Relaxed structures from a DFT study of a free-standing 0.74 nm thick (10-10) film of VSi2 (P6222); 11 atomic layers, both faces Si-terminated and cut 0.64 Å above the next Si layer

They can include metastable forms, forms that only their symmetry keeps from distorting, and reference structures, such as a clean host or a free molecule. Many lattices were held, and may come from another functional.

A film (12 Si and 5 V atoms), relaxed in PBEsol:
17
Lattice="4.5326 0 0 0 6.3219 0 0 0 21.6" pbc="T T F"
Si 3.53 3.049 7.684
Si 1.003 5.38 7.684
Si 2.266 1.054 8.209
V 1.17 3.176 8.846
V 3.362 5.253 8.846
Si 0 1.054 9.481
Si 3.426 3.153 10.182
Si 1.107 5.276 10.182
V 2.266 1.054 10.8
Si 1.107 3.153 11.418
Si 3.426 5.276 11.418
Si 0 1.054 12.119
V 3.362 3.176 12.754
V 1.17 5.253 12.754
Si 2.266 1.054 13.391
Si 1.003 3.049 13.916
Si 3.53 5.38 13.916

A film (12 Si and 5 V atoms), relaxed in r2SCAN:
17
Lattice="4.5326 0 0 0 6.3219 0 0 0 21.6" pbc="T T F"
Si 3.528 3.025 7.682
Si 1.004 5.405 7.682
Si 2.266 1.054 8.214
V 1.168 3.18 8.841
V 3.365 5.249 8.841
Si 0 1.054 9.481
Si 3.428 3.153 10.18
Si 1.105 5.276 10.18
V 2.266 1.054 10.8
Si 1.105 3.153 11.42
Si 3.428 5.276 11.42
Si 0 1.054 12.119
V 3.365 3.18 12.759
V 1.168 5.249 12.759
Si 2.266 1.054 13.386
Si 1.004 3.025 13.918
Si 3.528 5.405 13.918
